Relaxed structures from a DFT study of an adatom of Se on free-standing monolayer InSe

They can include metastable forms and reference structures, such as a clean host or a free molecule. Learned potentials proposed many of the starting structures, and made any amorphous part.

A slab (In72Se73), relaxed in r2SCAN+rVV10:
145
Lattice="24.0428 0 0 -12.0214 20.8217 0 0 0 21" pbc="T T F"
Se 8.013 2.283 7.214
Se 12.019 2.292 7.202
Se 16.031 2.292 7.202
Se 20.038 2.283 7.214
Se -1.996 5.803 7.158
Se 2.004 5.8 7.195
Se 6.004 5.803 7.158
Se 10.012 5.76 7.171
Se 14.025 5.756 7.167
Se 18.038 5.76 7.171
Se 12.018 9.234 7.162
Se 16.033 9.235 7.163
Se -3.999 9.263 7.159
Se 0.001 9.279 7.189
Se 4.007 9.279 7.188
Se 8.007 9.263 7.158
Se -6.006 12.733 7.188
Se 10.013 12.732 7.187
Se 14.026 12.704 7.173
Se -2.016 12.754 7.217
Se 2.004 12.753 7.206
Se 6.023 12.754 7.217
Se -0.012 16.214 7.231
Se 4.02 16.214 7.231
Se 2.004 19.665 7.231
Se 0.007 2.304 7.282
Se 4 2.304 7.282
Se -4.044 16.216 7.269
Se 8.052 16.216 7.269
Se -6.053 19.666 7.326
Se -2.031 19.665 7.258
Se 6.039 19.666 7.258
Se 10.062 19.666 7.326
Se -8.081 16.227 7.433
Se 12.089 16.227 7.433
Se -10.017 19.637 7.443
In -4.01 6.949 8.431
In 8.017 6.949 8.431
In 12.021 6.919 8.437
In 16.029 6.92 8.437
In 10.018 10.401 8.437
In 14.025 10.384 8.441
In 18.032 10.402 8.437
In 2.004 3.515 8.517
In 6.038 3.507 8.459
In 10.018 3.458 8.471
In 14.025 3.455 8.467
In 18.033 3.458 8.471
In 22.013 3.507 8.46
In -0.006 6.962 8.459
In 4.014 6.962 8.459
In -2.013 10.424 8.462
In 2.004 10.434 8.468
In 6.02 10.424 8.461
In 12.032 13.812 8.501
In 16.019 13.812 8.503
In -4.027 13.884 8.51
In -0.003 13.895 8.493
In 4.01 13.895 8.493
In 8.034 13.884 8.51
In -2.015 17.351 8.528
In 2.004 17.354 8.506
In 6.023 17.351 8.528
In -0.005 20.816 8.505
In 4.013 20.816 8.505
In -0.002 0.033 8.633
In 4.01 0.033 8.633
In 7.999 0.002 8.553
In 20.052 0.002 8.553
In -6.011 17.358 8.613
In 10.019 17.358 8.612
In -10.017 17.385 8.826
In 6.086 3.588 11.232
In 21.964 3.589 11.232
In 12.023 6.907 11.221
In 16.027 6.907 11.221
In -0.015 6.99 11.246
In 4.023 6.989 11.246
In 8.032 6.965 11.216
In 20.018 6.965 11.215
In 14.025 10.347 11.228
In -2.014 10.426 11.247
In 6.022 10.426 11.247
In 10.005 10.363 11.221
In 18.045 10.363 11.221
In 10.022 3.456 11.256
In 14.025 3.452 11.252
In 18.028 3.457 11.256
In 2.004 3.585 11.294
In 2.004 10.441 11.252
In 11.993 13.704 11.268
In 16.057 13.707 11.27
In -4.022 13.872 11.299
In 0 13.894 11.278
In 4.008 13.894 11.278
In 8.03 13.871 11.298
In -2.011 17.346 11.313
In 6.018 17.347 11.313
In 2.004 17.353 11.291
In -4.046 20.816 11.343
In -0.009 20.815 11.291
In 4.017 20.815 11.291
In 8.054 20.816 11.343
In -0.067 0.165 11.419
In 4.075 0.163 11.42
In -6.026 17.323 11.391
In 10.034 17.323 11.391
In 14.024 17.179 11.637
Se 12.023 2.315 12.546
Se 16.027 2.316 12.547
Se 10.013 5.781 12.504
Se 14.025 5.769 12.512
Se 18.037 5.781 12.504
Se -2.033 5.871 12.533
Se 2.003 5.893 12.547
Se 6.04 5.87 12.533
Se -4.004 9.247 12.521
Se 8.011 9.246 12.521
Se 12.012 9.209 12.498
Se 16.038 9.21 12.498
Se -0.004 9.294 12.525
Se 4.011 9.294 12.525
Se -1.999 12.724 12.545
Se 2.004 12.739 12.549
Se 6.006 12.724 12.545
Se 8.01 2.344 12.555
Se 20.04 2.344 12.555
Se -0.081 2.551 12.56
Se 4.089 2.551 12.56
Se -5.971 12.619 12.565
Se 9.978 12.618 12.564
Se 14.025 12.615 12.559
Se -7.899 15.935 12.619
Se 11.907 15.932 12.617
Se -3.986 16.172 12.61
Se 0.005 16.197 12.571
Se 4.002 16.197 12.571
Se 7.993 16.172 12.609
Se -2.013 19.667 12.582
Se 2.004 19.667 12.563
Se 6.021 19.667 12.582
Se -6.044 19.659 12.669
Se 10.052 19.659 12.668
Se -10.018 20.711 13.068
Se -10.023 18.524 13.842

A slab (In72Se73), relaxed in rev-vdW-DF2:
145
Lattice="24.2958 0 0 -12.1479 21.0408 0 0 0 21" pbc="T T F"
Se -2.014 5.859 7.148
Se -4.038 9.355 7.147
Se 8.097 2.311 7.202
Se 12.144 2.319 7.19
Se 16.199 2.319 7.189
Se 20.248 2.31 7.198
Se 10.119 5.825 7.16
Se 14.172 5.82 7.156
Se 18.228 5.822 7.159
Se 2.027 5.862 7.183
Se 6.071 5.869 7.15
Se 12.144 9.335 7.152
Se 16.201 9.333 7.151
Se 0.002 9.375 7.176
Se 4.05 9.378 7.177
Se 8.096 9.368 7.151
Se 14.169 12.84 7.165
Se -6.063 12.86 7.173
Se -2.036 12.886 7.205
Se 2.024 12.887 7.193
Se 6.086 12.888 7.203
Se 10.125 12.873 7.183
Se -0.015 16.385 7.219
Se 4.058 16.385 7.217
Se -2.057 19.874 7.245
Se 2.019 19.873 7.217
Se 6.095 19.873 7.239
Se 0.013 2.325 7.268
Se 4.046 2.333 7.265
Se -4.088 16.388 7.261
Se 8.132 16.386 7.251
Se -6.12 19.875 7.325
Se 10.159 19.872 7.301
Se -8.156 16.39 7.405
Se 12.218 16.402 7.407
Se -10.117 19.843 7.418
In -4.049 7.017 8.435
In 8.105 7.028 8.436
In 12.148 6.996 8.441
In 16.198 6.994 8.44
In 10.128 10.518 8.445
In 14.173 10.495 8.446
In 18.225 10.506 8.438
In 20.256 0.002 8.545
In 6.103 3.548 8.463
In 10.123 3.499 8.474
In 14.171 3.494 8.468
In 18.222 3.496 8.471
In 22.249 3.538 8.46
In 2.03 3.552 8.517
In -0.004 7.035 8.461
In 4.058 7.038 8.463
In -2.032 10.532 8.463
In 2.025 10.543 8.47
In 6.084 10.536 8.465
In -4.068 14.029 8.513
In -0.004 14.041 8.495
In 4.052 14.041 8.494
In 8.116 14.032 8.51
In 12.161 13.971 8.513
In 16.192 13.954 8.498
In -2.038 17.536 8.531
In 2.022 17.537 8.506
In 6.084 17.534 8.525
In -0.011 21.037 8.507
In 4.049 21.036 8.503
In -0.003 0.023 8.617
In 4.047 0.041 8.636
In 8.083 0.006 8.56
In -6.078 17.538 8.621
In 10.124 17.539 8.603
In -10.112 17.562 8.808
In -4.058 7.025 11.24
In 8.122 7.049 11.241
In 12.15 6.985 11.247
In 16.197 6.981 11.245
In 18.242 10.461 11.243
In 10.127 3.498 11.28
In 14.171 3.491 11.275
In 18.218 3.494 11.278
In 2.034 3.621 11.316
In 6.153 3.634 11.257
In 22.21 3.606 11.255
In -0.012 7.06 11.269
In 4.066 7.065 11.272
In -2.033 10.533 11.27
In 6.085 10.539 11.271
In 10.119 10.489 11.251
In 14.171 10.46 11.253
In 2.025 10.55 11.275
In 16.235 13.83 11.285
In 12.129 13.89 11.305
In -4.065 14.016 11.323
In -0.002 14.041 11.301
In 4.049 14.04 11.3
In 8.112 14.02 11.32
In -2.036 17.532 11.337
In 2.02 17.537 11.312
In 6.078 17.53 11.331
In -0.019 21.037 11.314
In 4.047 21.036 11.31
In 8.045 -0.001 11.371
In 24.21 0.128 11.427
In 4.089 0.194 11.447
In -6.101 17.506 11.423
In 10.133 17.505 11.402
In 8.117 21.038 11.356
In 14.211 17.363 11.639
Se 10.12 5.847 12.544
Se 14.173 5.832 12.549
Se 18.228 5.841 12.542
Se 12.14 9.311 12.54
Se 16.208 9.309 12.535
Se 12.148 2.343 12.583
Se 16.196 2.341 12.58
Se 8.096 2.375 12.595
Se 20.252 2.366 12.589
Se -0.063 2.543 12.59
Se 4.139 2.595 12.61
Se -2.044 5.913 12.568
Se 6.11 5.941 12.571
Se 2.026 5.952 12.586
Se -4.039 9.332 12.557
Se -0.003 9.388 12.562
Se 4.054 9.393 12.563
Se 8.102 9.356 12.559
Se -6.027 12.738 12.601
Se 10.093 12.774 12.602
Se 14.173 12.753 12.595
Se -2.02 12.856 12.582
Se 2.024 12.873 12.585
Se 6.069 12.861 12.583
Se -4.032 16.343 12.646
Se 8.076 16.344 12.642
Se 0.002 16.368 12.608
Se 4.042 16.369 12.605
Se -2.044 19.877 12.62
Se 2.016 19.876 12.599
Se 6.071 19.875 12.615
Se -7.975 16.07 12.657
Se 12.055 16.155 12.659
Se -6.131 19.876 12.698
Se 10.126 19.862 12.698
Se -10.153 20.933 13.116
Se -9.851 18.721 13.853

A slab (In72Se73, charge -1, net moment 1 μB), relaxed in rev-vdW-DF2:
145
Lattice="24.2958 0 0 -12.1479 21.0408 0 0 0 21" pbc="T T F"
Se 8.095 2.311 7.204
Se 12.147 2.319 7.195
Se 16.202 2.318 7.197
Se 20.248 2.311 7.21
Se 10.116 5.822 7.165
Se 14.172 5.82 7.162
Se 18.226 5.826 7.167
Se -2.023 5.869 7.158
Se 2.021 5.863 7.19
Se 6.061 5.856 7.155
Se 12.144 9.333 7.157
Se 16.201 9.335 7.158
Se -4.048 9.369 7.157
Se -0.002 9.378 7.184
Se 4.046 9.375 7.183
Se 8.085 9.352 7.152
Se 14.177 12.84 7.17
Se -6.077 12.875 7.189
Se -2.036 12.889 7.208
Se 2.026 12.887 7.2
Se 6.085 12.887 7.211
Se 10.11 12.857 7.177
Se -0.008 16.385 7.223
Se 4.066 16.385 7.226
Se -2.044 19.872 7.245
Se 2.033 19.873 7.224
Se 0.002 2.334 7.277
Se 4.034 2.325 7.278
Se -4.081 16.385 7.254
Se 8.138 16.389 7.268
Se -6.107 19.871 7.306
Se 6.109 19.874 7.253
Se 10.173 19.876 7.34
Se -8.165 16.4 7.406
Se 12.197 16.385 7.403
Se -10.133 19.843 7.42
In -4.057 7.03 8.443
In 8.096 7.015 8.44
In 12.146 6.993 8.445
In 16.196 6.996 8.447
In 10.118 10.504 8.442
In 6.095 3.535 8.467
In 10.123 3.495 8.476
In 14.174 3.493 8.474
In 18.223 3.499 8.48
In 22.241 3.548 8.472
In 2.017 3.553 8.527
In -0.009 7.038 8.47
In 4.053 7.035 8.467
In -2.035 10.537 8.471
In 2.023 10.544 8.477
In 6.081 10.532 8.469
In 14.172 10.494 8.45
In 18.216 10.519 8.45
In -4.066 14.033 8.515
In -0.002 14.042 8.5
In 4.053 14.042 8.501
In 8.116 14.03 8.519
In 12.151 13.952 8.498
In 16.183 13.974 8.519
In -2.034 17.534 8.529
In 2.029 17.538 8.512
In 6.088 17.536 8.538
In 0.001 21.036 8.509
In 4.062 21.036 8.514
In 4.05 0.017 8.621
In 8.09 0.002 8.55
In 20.263 0.007 8.572
In -6.074 17.537 8.605
In 10.128 17.536 8.63
In 0.007 0.042 8.653
In -10.138 17.558 8.799
In 8.106 7.021 11.248
In 20.22 7.053 11.25
In 10.102 10.457 11.249
In 10.125 3.495 11.286
In 14.174 3.492 11.283
In 18.219 3.499 11.289
In 2.013 3.622 11.328
In 6.133 3.601 11.264
In 22.187 3.638 11.268
In 12.148 6.982 11.253
In 16.194 6.986 11.255
In -0.018 7.066 11.282
In 4.061 7.06 11.278
In -2.037 10.54 11.28
In 6.082 10.534 11.278
In 14.174 10.461 11.26
In 18.222 10.494 11.259
In 2.024 10.551 11.284
In 12.111 13.82 11.287
In 16.212 13.901 11.314
In -4.062 14.021 11.327
In 0 14.041 11.308
In 4.051 14.041 11.31
In 8.113 14.017 11.331
In -2.028 17.531 11.339
In 2.03 17.537 11.321
In 6.087 17.534 11.347
In 0.005 21.035 11.318
In 4.072 21.036 11.324
In 20.306 -0.001 11.385
In 4.134 0.111 11.436
In -6.082 17.506 11.407
In 10.154 17.508 11.435
In -4.063 21.037 11.363
In -0.023 0.199 11.469
In 14.122 17.366 11.634
Se 12.138 9.309 12.542
Se 16.204 9.312 12.549
Se 12.149 2.341 12.588
Se 16.197 2.344 12.591
Se 8.094 2.365 12.598
Se 20.248 2.377 12.606
Se 4.108 2.532 12.596
Se -0.096 2.603 12.623
Se 10.117 5.841 12.551
Se 14.171 5.833 12.557
Se 18.223 5.849 12.553
Se -2.065 5.947 12.58
Se 6.092 5.909 12.577
Se 2.023 5.954 12.596
Se 8.087 9.329 12.564
Se -4.056 9.362 12.567
Se -0.006 9.395 12.572
Se 4.052 9.389 12.571
Se 10.076 12.734 12.607
Se -6.048 12.781 12.609
Se 14.172 12.754 12.604
Se -2.021 12.862 12.591
Se 2.025 12.873 12.594
Se 6.069 12.856 12.591
Se -4.027 16.345 12.649
Se 0.008 16.369 12.613
Se 4.048 16.368 12.617
Se -2.018 19.874 12.623
Se 2.036 19.876 12.608
Se 6.097 19.877 12.631
Se 12.024 16.057 12.662
Se -8.014 16.17 12.665
Se 8.083 16.344 12.655
Se -6.067 19.859 12.707
Se 10.189 19.878 12.708
Se -10.081 20.929 13.149
Se -10.485 18.716 13.848

A slab (In72Se73, charge -2), relaxed in rev-vdW-DF2:
145
Lattice="24.2958 0 0 -12.1479 21.0408 0 0 0 21" pbc="T T F"
Se 12.144 9.337 6.948
Se 16.2 9.339 6.944
Se -4.044 9.362 6.95
Se 10.105 12.845 6.942
Se 14.188 12.854 6.94
Se 4.018 2.333 6.994
Se 8.082 2.304 6.983
Se 12.143 2.322 6.983
Se 16.202 2.325 6.994
Se 20.249 2.311 7.009
Se 6.06 5.84 6.952
Se 10.111 5.82 6.961
Se 14.168 5.825 6.958
Se 18.224 5.827 6.967
Se -2.018 5.853 6.96
Se 2.015 5.857 6.97
Se 8.089 9.339 6.951
Se 0.004 9.363 6.977
Se 4.051 9.366 6.965
Se -6.068 12.869 6.972
Se -2.016 12.873 6.982
Se 2.036 12.877 6.984
Se 6.086 12.878 6.986
Se -4.054 16.375 7.017
Se 0.015 16.377 6.997
Se 4.077 16.385 7.009
Se 8.134 16.395 7.033
Se -6.107 19.845 7.035
Se -2.035 19.871 7.02
Se 2.043 19.875 7.009
Se 6.125 19.881 7.047
Se -8.114 16.402 7.068
Se 12.159 16.375 7.061
Se 0.01 2.269 7.155
Se -10.113 19.829 7.242
Se 10.232 19.911 7.201
In 6.038 3.488 8.248
In -4.047 7.023 8.238
In 4.047 7.016 8.249
In 8.08 6.998 8.241
In 12.136 7 8.238
In 16.193 7.008 8.239
In -6.078 10.529 8.237
In 10.116 10.517 8.233
In 14.173 10.527 8.228
In 12.147 14.009 8.237
In -2.036 3.522 8.279
In 2.054 3.528 8.311
In 10.095 3.479 8.26
In 14.165 3.494 8.264
In 18.232 3.495 8.278
In 0.003 7.017 8.266
In -2.027 10.531 8.255
In 2.031 10.532 8.261
In 6.083 10.527 8.25
In -4.053 14.037 8.28
In 0.006 14.038 8.277
In 4.064 14.039 8.28
In 8.126 14.039 8.28
In -8.104 14.052 8.265
In -6.088 17.538 8.348
In -2.027 17.529 8.296
In 2.039 17.536 8.292
In 6.107 17.537 8.321
In -4.106 21.009 8.305
In -0.004 21.031 8.29
In 4.074 21.034 8.302
In 20.294 0.003 8.375
In 10.171 17.52 8.383
In 4.079 0.034 8.528
In 14.164 17.478 8.632
In -12.024 21.014 8.599
In 8.073 6.989 11.046
In 12.13 6.996 11.043
In 16.184 7.009 11.044
In -4.074 7.066 11.042
In -6.083 10.532 11.042
In 10.111 10.501 11.039
In 14.17 10.516 11.034
In 12.149 13.986 11.033
In 6.009 3.462 11.051
In 10.084 3.478 11.067
In 14.156 3.496 11.07
In 18.219 3.503 11.085
In 2.05 3.556 11.112
In 22.194 3.632 11.067
In -0.001 7.033 11.076
In 4.056 7.029 11.058
In -2.027 10.533 11.062
In 2.036 10.535 11.067
In 6.088 10.528 11.057
In -8.104 14.033 11.069
In -4.051 14.023 11.088
In 0.009 14.036 11.085
In 4.069 14.038 11.087
In 8.133 14.034 11.091
In -2.012 17.532 11.102
In 2.046 17.536 11.098
In 6.116 17.538 11.128
In -4.138 21.006 11.116
In -0.012 21.027 11.097
In 4.073 21.034 11.109
In 20.32 0.005 11.182
In -6.061 17.505 11.164
In 10.208 17.518 11.188
In -8.453 20.664 11.389
In 0.093 0.138 11.468
In -9.963 17.879 11.559
Se 4.03 2.302 12.337
Se 6.061 5.832 12.337
Se 10.109 5.832 12.336
Se 14.161 5.843 12.34
Se 18.214 5.863 12.337
Se 8.094 9.326 12.336
Se 12.144 9.332 12.32
Se 16.193 9.34 12.326
Se -4.063 9.382 12.348
Se 4.063 9.372 12.348
Se 14.174 12.816 12.342
Se 8.062 2.335 12.361
Se 12.131 2.34 12.364
Se 16.184 2.348 12.374
Se 20.237 2.387 12.41
Se -0.092 2.643 12.426
Se 2.035 5.918 12.379
Se -2.072 5.956 12.374
Se 0.004 9.381 12.35
Se -6.069 12.829 12.355
Se 10.124 12.801 12.353
Se -2.009 12.854 12.364
Se 2.039 12.866 12.365
Se 6.09 12.855 12.359
Se 12.172 16.23 12.369
Se -3.991 16.333 12.406
Se 8.114 16.349 12.417
Se 0.028 16.364 12.384
Se 4.067 16.366 12.39
Se -2.033 19.872 12.378
Se 2.033 19.874 12.385
Se 6.09 19.879 12.417
Se -7.983 16.244 12.484
Se -6.068 19.816 12.483
Se 10.144 19.854 12.521
Se -10.342 20.972 13.556
Se -10.692 18.721 14.06
